Relaxed structures from a DFT study of the reaction O-H* + O-Hf(OH)3* → (O)2Hf(OH)2* + H2O (condensation; following O-H* + HfCl4 → O-HfCl3* + HCl and then O-HfCl3* + H2O → O-HfCl2(OH)* + HCl and then O-HfCl2(OH)* + H2O → O-HfCl(OH)2* + HCl and then O-HfCl(OH)2* + H2O → O-Hf(OH)3* + HCl; the grafted Hf is bonded to one O and one OH of the surface) on amorphous SiO2 with 4.1 OH per nm²

They can include metastable forms and reference structures, such as a clean host or a free molecule. Learned potentials proposed many of the starting structures, and made any amorphous part.

A slab (Cl2H12HfO61Si29), relaxed in r2SCAN+rVV10 with the first 34 atoms held:
105
Lattice="12.0481 0 0 -0.1842 12.0409 0 0 0 25" pbc="T T F"
H 6.495 8.504 6
H 1.397 2.37 6.221
H 5.891 4.253 6.189
H 11.44 11.547 6.236
O 0.269 11.591 6.618
O 0.771 2.226 6.933
O 8.161 3.645 7.092
H 10.633 4.226 7.212
Si 6.606 3.958 7.436
Si 6.571 8.685 7.449
Si 0.771 0.764 7.654
O 7.192 10.182 7.744
H 2.94 4.14 7.884
Si 9.444 3.98 8.027
O 5.941 2.668 8.148
O 7.549 7.546 8.092
O 5.076 8.57 8.086
O 2.237 0.405 8.21
O 6.488 5.182 8.481
O 9.145 0.083 8.704
O 11.695 0.874 8.784
O 9.067 5.368 8.81
O 3.884 10.753 8.875
O 9.703 2.679 8.951
Si 7.654 6.183 8.968
Si 7.948 10.878 9.001
Si 3.326 0.06 9.347
Si 10.2 1.178 9.301
Si 4.285 9.267 9.312
O 8.806 9.659 9.647
O 2.968 8.441 9.835
O 6.863 11.426 10.101
O 5.329 9.28 10.562
O 2.308 11.819 10.685
Si 2.996 4.294 9.333
O 2.974 5.889 9.474
O 4.474 1.167 9.665
Si 5.363 2.524 9.677
O 4.373 3.753 9.983
O 1.791 3.583 10.159
O 7.318 6.443 10.528
Si 2.844 7.024 10.586
O 10.321 1.075 10.903
O 6.508 2.661 10.851
Si 9.228 9.488 11.204
O 1.416 6.798 11.329
O 10.729 9.986 11.436
O 11.734 3.227 11.592
O 4.146 7.022 11.568
Si 1.303 3.296 11.682
O 9.011 7.981 11.721
Si 7.107 11.467 11.706
O 9.046 3.162 11.791
Si 10.447 2.32 11.942
Si 7.653 7.121 11.946
Si 4.952 8.406 11.91
Si 7.603 2.444 12.039
Si 2.03 0.287 12.145
O 7.885 0.865 12.074
O 8.239 10.399 12.093
O 1.989 1.918 12.225
O 0.344 11.81 12.349
O 6.406 8.02 12.49
O 1.699 4.559 12.651
Si 11.486 10.549 12.749
O 5.875 11.206 12.718
Si 1.184 6.102 12.785
O 3.926 9.238 12.834
O 7.938 6.061 13.126
O 0.345 9.297 13.217
O 2.78 11.623 13.269
O 10.679 1.759 13.426
O 11.713 6.099 13.387
O 7.227 2.773 13.606
O 1.953 7.138 13.785
O 10.43 11.126 13.848
Si 3.358 10.264 13.954
Si 1.173 8.472 14.344
Si 5.955 11.2 14.369
Si 10.339 0.574 14.482
Si 8.201 6.418 14.699
H 8.043 10.493 14.731
O 8.752 0.758 14.781
H 7.678 4.281 14.751
O 6.207 0.683 14.864
Si 7.436 1.715 14.886
Si 11.251 6.59 14.881
O 9.699 6.987 14.853
O 2.27 9.509 14.89
O 7.136 10.217 14.906
O 4.578 10.613 14.933
H 7.11 8.336 15.244
O 8.08 4.911 15.384
O 7.113 7.372 15.364
O 0.057 7.894 15.364
O 11.242 0.664 15.801
O 11.568 5.373 15.922
O 7.444 2.586 16.212
H 10.972 3.695 16.303
H 11.061 1.446 16.355
O 10.345 3.084 16.732
H 11.44 5.633 16.845
Hf 8.625 3.753 17.281
Cl 9.067 5.996 18.004
Cl 8.198 2.786 19.357

A slab (Cl2H12HfO61Si29), relaxed in r2SCAN+rVV10 with the first 34 atoms held:
105
Lattice="12.0481 0 0 -0.1842 12.0409 0 0 0 25" pbc="T T F"
H 6.495 8.504 6
H 1.397 2.37 6.221
H 5.891 4.253 6.189
H 11.44 11.547 6.236
O 0.269 11.591 6.618
O 0.771 2.226 6.933
O 8.161 3.645 7.092
H 10.633 4.226 7.212
Si 6.606 3.958 7.436
Si 6.571 8.685 7.449
Si 0.771 0.764 7.654
O 7.192 10.182 7.744
H 2.94 4.14 7.884
Si 9.444 3.98 8.027
O 5.941 2.668 8.148
O 7.549 7.546 8.092
O 5.076 8.57 8.086
O 2.237 0.405 8.21
O 6.488 5.182 8.481
O 9.145 0.083 8.704
O 11.695 0.874 8.784
O 9.067 5.368 8.81
O 3.884 10.753 8.875
O 9.703 2.679 8.951
Si 7.654 6.183 8.968
Si 7.948 10.878 9.001
Si 3.326 0.06 9.347
Si 10.2 1.178 9.301
Si 4.285 9.267 9.312
O 8.806 9.659 9.647
O 2.968 8.441 9.835
O 6.863 11.426 10.101
O 5.329 9.28 10.562
O 2.308 11.819 10.685
Si 2.995 4.291 9.33
O 2.987 5.887 9.46
O 4.476 1.166 9.665
Si 5.36 2.525 9.673
O 4.371 3.751 9.984
O 1.792 3.574 10.151
O 7.315 6.433 10.531
Si 2.847 7.019 10.573
O 6.51 2.672 10.836
O 10.32 1.075 10.903
Si 9.213 9.488 11.213
O 1.412 6.791 11.293
O 10.707 9.986 11.481
O 11.733 3.225 11.578
O 4.144 7.02 11.563
Si 1.301 3.29 11.674
O 8.995 7.979 11.723
Si 7.098 11.477 11.707
O 9.048 3.17 11.786
Si 10.447 2.323 11.937
Si 7.642 7.115 11.948
Si 4.946 8.404 11.908
Si 7.603 2.454 12.02
Si 2.019 0.277 12.144
O 7.885 0.876 12.052
O 8.219 10.399 12.101
O 1.977 1.908 12.223
O 0.337 11.789 12.345
O 6.398 8.019 12.49
O 1.697 4.558 12.631
Si 1.175 6.1 12.748
O 5.863 11.243 12.724
O 3.931 9.238 12.839
Si 11.479 10.542 12.788
O 7.914 6.067 13.147
O 11.696 6.127 13.312
O 0.311 9.281 13.275
O 2.755 11.604 13.276
O 10.679 1.765 13.423
O 7.208 2.785 13.582
O 1.96 7.123 13.748
O 10.466 11.151 13.912
Si 3.34 10.248 13.962
Si 1.165 8.423 14.36
Si 5.925 11.235 14.376
Si 10.318 0.605 14.494
O 8.714 0.736 14.714
Si 8.197 6.476 14.702
Si 7.431 1.727 14.849
H 7.651 4.343 14.82
Si 11.235 6.517 14.84
O 9.702 7.016 14.823
H 8.013 10.549 14.752
O 6.18 0.719 14.884
O 2.268 9.467 14.897
O 7.11 10.255 14.917
O 4.553 10.634 14.937
H 7.117 8.413 15.229
O 7.13 7.451 15.37
O 0.087 7.776 15.381
O 8.025 4.99 15.45
O 11.443 5.185 15.729
O 11.117 0.794 15.87
O 7.544 2.605 16.166
H 10.799 1.486 16.476
H 11.177 5.275 16.654
Hf 8.402 3.897 17.373
O 10.023 2.843 17.578
Cl 9.372 6.022 17.985
H 10.703 3 18.238
Cl 7.029 3.629 19.225

A slab (Cl2H12HfO61Si29), relaxed in r2SCAN+rVV10 with the first 34 atoms held:
105
Lattice="12.0481 0 0 -0.1842 12.0409 0 0 0 25" pbc="T T F"
H 6.495 8.504 6
H 1.397 2.37 6.221
H 5.891 4.253 6.189
H 11.44 11.547 6.236
O 0.269 11.591 6.618
O 0.771 2.226 6.933
O 8.161 3.645 7.092
H 10.633 4.226 7.212
Si 6.606 3.958 7.436
Si 6.571 8.685 7.449
Si 0.771 0.764 7.654
O 7.192 10.182 7.744
H 2.94 4.14 7.884
Si 9.444 3.98 8.027
O 5.941 2.668 8.148
O 7.549 7.546 8.092
O 5.076 8.57 8.086
O 2.237 0.405 8.21
O 6.488 5.182 8.481
O 9.145 0.083 8.704
O 11.695 0.874 8.784
O 9.067 5.368 8.81
O 3.884 10.753 8.875
O 9.703 2.679 8.951
Si 7.654 6.183 8.968
Si 7.948 10.878 9.001
Si 3.326 0.06 9.347
Si 10.2 1.178 9.301
Si 4.285 9.267 9.312
O 8.806 9.659 9.647
O 2.968 8.441 9.835
O 6.863 11.426 10.101
O 5.329 9.28 10.562
O 2.308 11.819 10.685
Si 2.994 4.293 9.333
O 2.972 5.888 9.47
O 4.474 1.167 9.664
Si 5.362 2.525 9.677
O 4.372 3.753 9.983
O 1.79 3.579 10.157
O 7.321 6.444 10.528
Si 2.845 7.023 10.583
O 10.317 1.075 10.904
O 6.504 2.66 10.853
Si 9.229 9.491 11.204
O 1.416 6.799 11.323
O 10.726 9.994 11.445
O 11.731 3.226 11.587
O 4.149 7.018 11.563
Si 1.301 3.294 11.68
O 9.013 7.984 11.722
Si 7.104 11.466 11.706
O 9.039 3.162 11.79
Si 10.442 2.322 11.939
Si 7.658 7.121 11.946
Si 4.953 8.402 11.908
Si 7.598 2.444 12.042
Si 2.031 0.284 12.146
O 7.876 0.865 12.08
O 8.238 10.401 12.093
O 1.986 1.916 12.225
O 0.346 11.806 12.358
O 6.407 8.017 12.489
O 1.695 4.559 12.646
O 5.87 11.195 12.713
Si 1.181 6.102 12.777
O 3.922 9.23 12.83
Si 11.479 10.553 12.762
O 7.951 6.061 13.124
O 0.324 9.294 13.238
O 2.783 11.618 13.269
O 10.673 1.766 13.424
O 11.707 6.103 13.372
O 7.219 2.776 13.609
O 1.949 7.135 13.78
O 10.427 11.139 13.862
Si 3.358 10.256 13.952
Si 1.168 8.466 14.348
Si 5.952 11.193 14.363
Si 10.333 0.59 14.49
H 7.651 4.27 14.731
Si 8.202 6.4 14.702
H 8.047 10.51 14.733
O 8.745 0.77 14.788
O 6.196 0.678 14.85
Si 7.42 1.715 14.89
Si 11.27 6.565 14.884
O 9.712 6.928 14.885
O 2.268 9.502 14.889
O 7.143 10.221 14.902
O 4.58 10.599 14.931
H 7.133 8.342 15.23
O 8.045 4.894 15.374
O 7.128 7.378 15.353
O 0.066 7.872 15.378
O 11.231 0.7 15.809
O 11.648 5.341 15.9
O 7.403 2.575 16.222
H 11.049 1.497 16.341
H 10.931 3.767 16.283
O 10.31 3.128 16.684
H 11.782 5.621 16.813
Hf 8.589 3.745 17.286
Cl 8.936 5.99 18.014
Cl 8.254 2.721 19.355

A slab (Cl2H12HfO61Si29), relaxed in r2SCAN+rVV10 with the first 34 atoms held:
105
Lattice="12.0481 0 0 -0.1842 12.0409 0 0 0 25" pbc="T T F"
H 6.495 8.504 6
H 1.397 2.37 6.221
H 5.891 4.253 6.189
H 11.44 11.547 6.236
O 0.269 11.59 6.618
O 0.771 2.226 6.933
O 8.161 3.645 7.092
H 10.634 4.226 7.212
Si 6.606 3.958 7.436
Si 6.571 8.685 7.449
Si 0.771 0.764 7.654
O 7.192 10.182 7.744
H 2.94 4.14 7.884
Si 9.444 3.98 8.027
O 5.941 2.668 8.148
O 7.549 7.546 8.092
O 5.076 8.57 8.086
O 2.237 0.405 8.21
O 6.488 5.182 8.481
O 9.145 0.083 8.704
O 11.695 0.874 8.784
O 9.067 5.368 8.81
O 3.884 10.753 8.875
O 9.703 2.679 8.951
Si 7.654 6.183 8.968
Si 7.948 10.878 9
Si 3.326 0.06 9.346
Si 10.2 1.178 9.301
Si 4.285 9.267 9.312
O 8.806 9.659 9.647
O 2.968 8.441 9.835
O 6.863 11.426 10.101
O 5.329 9.28 10.562
O 2.308 11.819 10.685
Si 3.004 4.289 9.331
O 2.983 5.885 9.464
O 4.475 1.167 9.665
Si 5.366 2.522 9.68
O 4.383 3.755 9.984
O 1.807 3.558 10.149
O 7.308 6.438 10.524
Si 2.844 7.018 10.577
O 10.317 1.075 10.903
O 6.504 2.649 10.864
Si 9.221 9.486 11.207
O 1.41 6.787 11.299
O 10.719 9.974 11.472
O 11.732 3.234 11.555
O 4.145 7.018 11.561
Si 1.303 3.285 11.669
O 9.003 7.976 11.71
Si 7.101 11.472 11.707
O 9.04 3.169 11.774
Si 10.446 2.338 11.919
Si 7.646 7.12 11.937
Si 4.948 8.401 11.908
Si 7.607 2.445 12.046
Si 2.017 0.264 12.149
O 7.889 0.864 12.094
O 8.226 10.396 12.095
O 1.958 1.897 12.229
O 0.34 11.765 12.366
O 6.404 8.021 12.485
O 1.7 4.55 12.628
O 5.86 11.227 12.713
Si 1.173 6.092 12.756
O 3.933 9.23 12.843
Si 11.47 10.521 12.794
O 7.933 6.065 13.118
O 11.704 6.104 13.338
O 0.276 9.261 13.318
O 2.76 11.595 13.278
O 10.683 1.787 13.407
O 7.263 2.783 13.624
O 1.965 7.119 13.745
O 10.418 11.145 13.881
Si 3.342 10.236 13.968
Si 1.158 8.398 14.382
Si 5.94 11.218 14.363
Si 10.366 0.611 14.468
H 7.685 4.329 14.73
Si 8.185 6.463 14.682
H 8.038 10.519 14.697
O 8.796 0.792 14.829
O 6.235 0.697 14.87
Si 7.467 1.728 14.903
Si 11.224 6.466 14.875
O 9.693 6.992 14.856
O 2.264 9.456 14.897
O 7.134 10.244 14.891
O 4.564 10.632 14.934
H 7.138 8.423 15.203
O 7.132 7.46 15.339
O 7.961 4.985 15.4
O 0.101 7.72 15.405
O 11.333 0.738 15.75
O 11.366 5.143 15.771
H 11.51 1.605 16.121
O 7.472 2.587 16.24
H 10.722 5.054 16.511
Hf 7.707 4.078 17.48
O 9.472 4.956 17.659
Cl 5.837 5.411 17.858
H 9.877 5.04 18.527
Cl 7.869 2.873 19.483

A slab (Cl2H12HfO61Si29), relaxed in r2SCAN+rVV10 with the first 34 atoms held:
105
Lattice="12.0481 0 0 -0.1842 12.0409 0 0 0 27.5" pbc="T T F"
H 6.495 8.504 6
H 1.397 2.37 6.221
H 5.891 4.253 6.189
H 11.44 11.547 6.236
O 0.269 11.59 6.618
O 0.771 2.226 6.933
O 8.161 3.645 7.092
H 10.634 4.226 7.212
Si 6.606 3.958 7.436
Si 6.571 8.685 7.449
Si 0.771 0.764 7.654
O 7.192 10.182 7.744
H 2.94 4.14 7.884
Si 9.444 3.98 8.027
O 5.941 2.668 8.148
O 7.549 7.546 8.092
O 5.076 8.57 8.086
O 2.237 0.405 8.21
O 6.488 5.182 8.481
O 9.145 0.083 8.704
O 11.695 0.874 8.784
O 9.067 5.368 8.81
O 3.884 10.753 8.875
O 9.703 2.679 8.951
Si 7.654 6.183 8.968
Si 7.948 10.878 9
Si 3.326 0.06 9.346
Si 10.2 1.178 9.301
Si 4.285 9.267 9.312
O 8.806 9.659 9.647
O 2.968 8.441 9.835
O 6.863 11.426 10.101
O 5.329 9.28 10.562
O 2.308 11.819 10.685
Si 3.004 4.289 9.331
O 2.983 5.884 9.464
O 4.475 1.167 9.665
Si 5.366 2.522 9.679
O 4.384 3.756 9.984
O 1.807 3.558 10.149
O 7.308 6.438 10.524
Si 2.844 7.018 10.577
O 10.318 1.075 10.903
O 6.504 2.648 10.864
Si 9.22 9.485 11.207
O 1.41 6.787 11.298
O 10.717 9.974 11.473
O 11.732 3.234 11.553
O 4.145 7.019 11.561
Si 1.302 3.285 11.669
O 9.003 7.976 11.71
Si 7.101 11.472 11.707
O 9.04 3.169 11.774
Si 10.446 2.338 11.918
Si 7.646 7.119 11.937
Si 4.948 8.401 11.908
Si 7.607 2.444 12.046
Si 2.017 0.264 12.149
O 7.891 0.864 12.093
O 8.225 10.395 12.095
O 1.957 1.896 12.229
O 0.339 11.764 12.366
O 6.404 8.021 12.484
O 1.699 4.55 12.627
O 5.859 11.229 12.713
Si 1.172 6.092 12.755
O 3.934 9.23 12.844
Si 11.469 10.522 12.795
O 7.933 6.065 13.119
O 11.703 6.104 13.338
O 0.274 9.261 13.32
O 2.759 11.594 13.278
O 10.685 1.787 13.406
O 7.26 2.783 13.623
O 1.965 7.119 13.744
O 10.415 11.146 13.88
Si 3.342 10.236 13.968
Si 1.157 8.398 14.383
Si 5.94 11.219 14.363
Si 10.365 0.612 14.468
H 7.685 4.332 14.733
Si 8.184 6.465 14.682
H 8.038 10.514 14.687
O 8.797 0.796 14.831
O 6.236 0.697 14.871
Si 7.466 1.73 14.903
Si 11.223 6.466 14.875
O 9.693 6.993 14.856
O 2.264 9.456 14.897
O 7.135 10.244 14.889
O 4.564 10.633 14.933
H 7.138 8.427 15.2
O 7.132 7.464 15.337
O 7.961 4.988 15.402
O 0.101 7.719 15.406
O 11.336 0.737 15.748
O 11.364 5.141 15.77
H 11.517 1.604 16.117
O 7.468 2.59 16.238
H 10.722 5.051 16.511
Hf 7.702 4.078 17.482
O 9.47 4.945 17.666
Cl 5.838 5.422 17.856
H 9.876 5.029 18.534
Cl 7.845 2.865 19.482

A slab (ClH13HfO62Si29), relaxed in r2SCAN+rVV10 with the first 34 atoms held:
106
Lattice="12.0481 0 0 -0.1842 12.0409 0 0 0 27.5" pbc="T T F"
H 6.495 8.504 6
H 1.397 2.37 6.221
H 5.891 4.253 6.189
H 11.44 11.547 6.236
O 0.269 11.59 6.618
O 0.771 2.226 6.933
O 8.161 3.645 7.092
H 10.634 4.226 7.212
Si 6.606 3.958 7.436
Si 6.571 8.685 7.449
Si 0.771 0.764 7.654
O 7.192 10.182 7.744
H 2.94 4.14 7.884
Si 9.444 3.98 8.027
O 5.941 2.668 8.148
O 7.549 7.546 8.092
O 5.076 8.57 8.086
O 2.237 0.405 8.21
O 6.488 5.182 8.481
O 9.145 0.083 8.704
O 11.695 0.874 8.784
O 9.067 5.368 8.81
O 3.884 10.753 8.875
O 9.703 2.679 8.951
Si 7.654 6.183 8.968
Si 7.948 10.878 9
Si 3.326 0.06 9.346
Si 10.2 1.178 9.301
Si 4.285 9.267 9.312
O 8.806 9.659 9.647
O 2.968 8.441 9.835
O 6.863 11.426 10.101
O 5.329 9.28 10.562
O 2.308 11.819 10.685
Si 3.004 4.288 9.332
O 2.986 5.884 9.462
O 4.475 1.166 9.664
Si 5.367 2.521 9.681
O 4.382 3.753 9.985
O 1.805 3.563 10.151
O 7.302 6.445 10.521
Si 2.846 7.017 10.575
O 10.315 1.075 10.903
O 6.502 2.642 10.868
Si 9.223 9.487 11.206
O 1.412 6.787 11.296
O 10.719 9.98 11.473
O 11.728 3.232 11.557
O 4.148 7.017 11.56
Si 1.298 3.287 11.671
O 9.004 7.977 11.707
Si 7.1 11.467 11.706
O 9.034 3.164 11.783
Si 10.442 2.335 11.923
Si 7.646 7.125 11.931
Si 4.948 8.401 11.906
Si 2.018 0.266 12.15
O 7.889 0.856 12.099
Si 7.601 2.437 12.056
O 8.225 10.39 12.096
O 1.958 1.899 12.228
O 0.341 11.768 12.373
O 6.403 8.019 12.491
O 1.692 4.553 12.629
O 5.859 11.212 12.71
Si 1.17 6.098 12.754
O 3.927 9.226 12.839
Si 11.464 10.529 12.8
O 7.939 6.061 13.102
O 11.701 6.122 13.333
O 0.267 9.267 13.324
O 2.765 11.597 13.277
O 10.681 1.783 13.41
O 7.25 2.772 13.63
O 1.964 7.125 13.743
O 10.404 11.15 13.879
Si 3.342 10.236 13.964
Si 1.155 8.403 14.382
Si 5.947 11.192 14.359
Si 10.355 0.616 14.478
H 8.032 10.419 14.608
H 7.81 4.263 14.694
Si 8.223 6.413 14.665
O 9.699 7.023 14.842
O 6.238 0.666 14.87
O 8.793 0.816 14.853
Si 7.445 1.727 14.927
Si 11.226 6.476 14.875
O 2.263 9.459 14.896
O 7.132 10.197 14.875
O 4.568 10.611 14.933
H 7.106 8.315 15.225
O 8.108 4.922 15.351
O 7.126 7.353 15.372
O 0.106 7.725 15.411
O 11.337 0.732 15.75
O 11.37 5.149 15.755
H 11.496 1.594 16.14
O 7.401 2.587 16.255
H 10.738 4.999 16.501
H 6.262 6.301 17.023
Hf 7.704 4.103 17.487
O 6.411 5.506 17.545
O 9.587 4.717 17.671
H 10.005 4.749 18.536
Cl 7.464 3.073 19.587

A slab (ClH13HfO62Si29), relaxed in r2SCAN+rVV10 with the first 34 atoms held:
106
Lattice="12.0481 0 0 -0.1842 12.0409 0 0 0 27.5" pbc="T T F"
H 6.495 8.504 6
H 1.397 2.37 6.221
H 5.891 4.253 6.189
H 11.44 11.547 6.236
O 0.269 11.59 6.618
O 0.771 2.226 6.933
O 8.161 3.645 7.092
H 10.634 4.226 7.212
Si 6.606 3.958 7.436
Si 6.571 8.685 7.449
Si 0.771 0.764 7.654
O 7.192 10.182 7.744
H 2.94 4.14 7.884
Si 9.444 3.98 8.027
O 5.941 2.668 8.148
O 7.549 7.546 8.092
O 5.076 8.57 8.086
O 2.237 0.405 8.21
O 6.488 5.182 8.481
O 9.145 0.083 8.704
O 11.695 0.874 8.784
O 9.067 5.368 8.81
O 3.884 10.753 8.875
O 9.703 2.679 8.951
Si 7.654 6.183 8.968
Si 7.948 10.878 9
Si 3.326 0.06 9.346
Si 10.2 1.178 9.301
Si 4.285 9.267 9.312
O 8.806 9.659 9.647
O 2.968 8.441 9.835
O 6.863 11.426 10.101
O 5.329 9.28 10.562
O 2.308 11.819 10.685
Si 2.996 4.294 9.333
O 2.974 5.889 9.474
O 4.475 1.167 9.665
Si 5.364 2.524 9.678
O 4.373 3.753 9.984
O 1.791 3.583 10.159
O 7.316 6.442 10.527
Si 2.843 7.024 10.586
O 10.324 1.076 10.903
O 6.508 2.66 10.85
Si 9.227 9.487 11.204
O 1.416 6.798 11.329
O 10.727 9.984 11.44
O 11.734 3.229 11.592
O 4.145 7.023 11.57
Si 1.303 3.297 11.682
O 9.009 7.979 11.719
Si 7.108 11.47 11.706
O 9.047 3.163 11.792
Si 10.448 2.32 11.942
Si 7.652 7.119 11.945
Si 4.953 8.406 11.91
Si 7.604 2.444 12.038
Si 2.029 0.287 12.144
O 7.891 0.866 12.069
O 8.236 10.397 12.094
O 1.987 1.918 12.225
O 0.344 11.807 12.349
O 6.406 8.02 12.49
O 1.699 4.56 12.651
O 5.875 11.217 12.719
Si 1.185 6.103 12.785
O 3.929 9.24 12.835
Si 11.485 10.547 12.752
O 7.936 6.06 13.127
O 0.345 9.297 13.222
O 2.779 11.624 13.27
O 10.682 1.758 13.426
O 11.716 6.101 13.389
O 7.225 2.772 13.603
O 1.959 7.139 13.782
O 10.431 11.126 13.851
Si 3.36 10.266 13.955
Si 1.176 8.47 14.345
Si 5.956 11.207 14.37
Si 10.338 0.574 14.484
Si 8.211 6.424 14.696
H 8.041 10.476 14.705
O 8.75 0.761 14.776
H 7.722 4.284 14.765
O 9.696 7.033 14.83
O 6.208 0.687 14.873
Si 7.437 1.723 14.889
Si 11.241 6.598 14.878
O 2.272 9.509 14.891
O 7.134 10.218 14.906
O 4.577 10.621 14.934
H 7.097 8.321 15.247
O 8.133 4.918 15.387
O 7.11 7.358 15.371
O 0.066 7.889 15.369
O 11.232 0.671 15.807
O 11.501 5.375 15.921
O 7.451 2.596 16.21
H 10.978 3.623 16.336
H 11.034 1.449 16.367
O 10.378 3.036 16.827
H 11.261 5.616 16.83
Hf 8.636 3.755 17.309
Cl 9.128 6.018 18.021
O 8.243 3 18.997
H 7.799 2.622 19.75

A slab (ClH13HfO62Si29), relaxed in r2SCAN+rVV10 with the first 34 atoms held:
106
Lattice="12.0481 0 0 -0.1842 12.0409 0 0 0 27.5" pbc="T T F"
H 6.495 8.504 6
H 1.397 2.37 6.221
H 5.891 4.253 6.189
H 11.44 11.547 6.236
O 0.269 11.59 6.618
O 0.771 2.226 6.933
O 8.161 3.645 7.092
H 10.634 4.226 7.212
Si 6.606 3.958 7.436
Si 6.571 8.685 7.449
Si 0.771 0.764 7.654
O 7.192 10.182 7.744
H 2.94 4.14 7.884
Si 9.444 3.98 8.027
O 5.941 2.668 8.148
O 7.549 7.546 8.092
O 5.076 8.57 8.086
O 2.237 0.405 8.21
O 6.488 5.182 8.481
O 9.145 0.083 8.704
O 11.695 0.874 8.784
O 9.067 5.368 8.81
O 3.884 10.753 8.875
O 9.703 2.679 8.951
Si 7.654 6.183 8.968
Si 7.948 10.878 9
Si 3.326 0.06 9.346
Si 10.2 1.178 9.301
Si 4.285 9.267 9.312
O 8.806 9.659 9.647
O 2.968 8.441 9.835
O 6.863 11.426 10.101
O 5.329 9.28 10.562
O 2.308 11.819 10.685
Si 2.996 4.294 9.333
O 2.975 5.89 9.474
O 4.475 1.167 9.665
Si 5.364 2.524 9.677
O 4.373 3.752 9.983
O 1.791 3.584 10.159
O 7.317 6.442 10.528
Si 2.844 7.024 10.586
O 6.509 2.661 10.849
O 10.324 1.076 10.903
Si 9.227 9.487 11.204
O 1.416 6.797 11.328
O 10.727 9.984 11.438
O 11.734 3.228 11.593
O 4.146 7.023 11.57
Si 1.303 3.298 11.683
O 9.009 7.979 11.72
Si 7.109 11.47 11.705
O 9.048 3.163 11.792
Si 10.448 2.32 11.943
Si 7.652 7.119 11.946
Si 4.953 8.407 11.91
Si 7.605 2.445 12.037
Si 2.029 0.288 12.144
O 7.893 0.866 12.066
O 8.236 10.397 12.094
O 1.988 1.919 12.225
O 0.343 11.809 12.347
O 6.407 8.021 12.49
O 1.699 4.56 12.652
Si 11.487 10.547 12.749
O 5.876 11.218 12.72
Si 1.185 6.104 12.785
O 3.93 9.241 12.835
O 7.934 6.061 13.129
O 0.35 9.298 13.216
O 2.778 11.624 13.27
O 10.682 1.757 13.427
O 11.715 6.103 13.389
O 7.223 2.771 13.601
O 1.958 7.139 13.784
O 10.432 11.124 13.85
Si 3.359 10.267 13.954
Si 1.176 8.471 14.343
Si 5.955 11.209 14.37
Si 10.338 0.572 14.483
Si 8.207 6.427 14.698
H 8.039 10.481 14.711
O 8.749 0.756 14.771
H 7.704 4.29 14.779
O 9.694 7.029 14.833
O 6.208 0.688 14.876
Si 7.439 1.722 14.886
Si 11.241 6.6 14.878
O 2.273 9.509 14.891
O 7.132 10.219 14.906
O 4.577 10.622 14.934
H 7.098 8.331 15.242
O 8.12 4.924 15.396
O 7.111 7.368 15.371
O 0.062 7.893 15.365
O 11.228 0.667 15.809
O 11.506 5.379 15.922
O 7.459 2.596 16.206
H 10.984 3.627 16.326
H 11.035 1.45 16.364
O 10.384 3.037 16.813
H 11.256 5.616 16.829
Hf 8.644 3.753 17.307
Cl 9.147 6.008 18.035
O 8.25 2.977 18.987
H 7.778 2.473 19.644

A slab (ClH13HfO62Si29), relaxed in r2SCAN+rVV10 with the first 34 atoms held:
106
Lattice="12.0481 0 0 -0.1842 12.0409 0 0 0 27.5" pbc="T T F"
H 6.495 8.504 6
H 1.397 2.37 6.221
H 5.891 4.253 6.189
H 11.44 11.547 6.236
O 0.269 11.59 6.618
O 0.771 2.226 6.933
O 8.161 3.645 7.092
H 10.634 4.226 7.212
Si 6.606 3.958 7.436
Si 6.571 8.685 7.449
Si 0.771 0.764 7.654
O 7.192 10.182 7.744
H 2.94 4.14 7.884
Si 9.444 3.98 8.027
O 5.941 2.668 8.148
O 7.549 7.546 8.092
O 5.076 8.57 8.086
O 2.237 0.405 8.21
O 6.488 5.182 8.481
O 9.145 0.083 8.704
O 11.695 0.874 8.784
O 9.067 5.368 8.81
O 3.884 10.753 8.875
O 9.703 2.679 8.951
Si 7.654 6.183 8.968
Si 7.948 10.878 9
Si 3.326 0.06 9.346
Si 10.2 1.178 9.301
Si 4.285 9.267 9.312
O 8.806 9.659 9.647
O 2.968 8.441 9.835
O 6.863 11.426 10.101
O 5.329 9.28 10.562
O 2.308 11.819 10.685
Si 3.003 4.289 9.331
O 2.986 5.885 9.462
O 4.475 1.166 9.664
Si 5.367 2.521 9.681
O 4.382 3.753 9.985
O 1.804 3.563 10.151
O 7.302 6.445 10.521
Si 2.846 7.018 10.575
O 10.315 1.075 10.903
O 6.502 2.643 10.868
Si 9.224 9.487 11.206
O 1.412 6.788 11.295
O 10.719 9.98 11.473
O 11.728 3.231 11.558
O 4.148 7.017 11.559
Si 1.298 3.287 11.671
O 9.004 7.977 11.706
Si 7.1 11.467 11.707
O 9.034 3.165 11.78
Si 10.441 2.335 11.923
Si 7.646 7.125 11.932
Si 4.948 8.401 11.907
Si 2.018 0.267 12.149
O 7.887 0.857 12.098
Si 7.602 2.437 12.055
O 8.226 10.391 12.095
O 1.959 1.899 12.228
O 0.341 11.769 12.371
O 6.403 8.02 12.491
O 1.692 4.553 12.629
O 5.861 11.21 12.712
Si 1.17 6.098 12.753
O 3.926 9.227 12.838
Si 11.466 10.529 12.798
O 7.939 6.062 13.103
O 11.7 6.125 13.33
O 0.271 9.268 13.321
O 2.764 11.597 13.277
O 10.676 1.784 13.41
O 7.253 2.773 13.63
O 1.964 7.124 13.743
O 10.408 11.15 13.881
Si 3.341 10.236 13.964
Si 1.156 8.403 14.381
Si 5.945 11.195 14.362
Si 10.354 0.614 14.478
H 7.809 4.265 14.698
Si 8.221 6.416 14.667
H 8.035 10.452 14.669
O 9.699 7.022 14.844
O 6.235 0.671 14.869
O 8.79 0.807 14.85
Si 7.446 1.727 14.924
Si 11.227 6.476 14.873
O 2.263 9.459 14.896
O 7.129 10.201 14.885
O 4.567 10.613 14.933
H 7.108 8.32 15.223
O 8.105 4.925 15.355
O 7.127 7.358 15.373
O 0.105 7.727 15.409
O 11.332 0.733 15.753
O 11.376 5.148 15.75
H 11.476 1.594 16.152
O 7.41 2.587 16.253
H 10.746 4.994 16.497
H 6.265 6.3 17.051
Hf 7.718 4.098 17.49
O 6.433 5.507 17.568
O 9.604 4.7 17.67
H 10.028 4.726 18.532
Cl 7.486 3.051 19.583
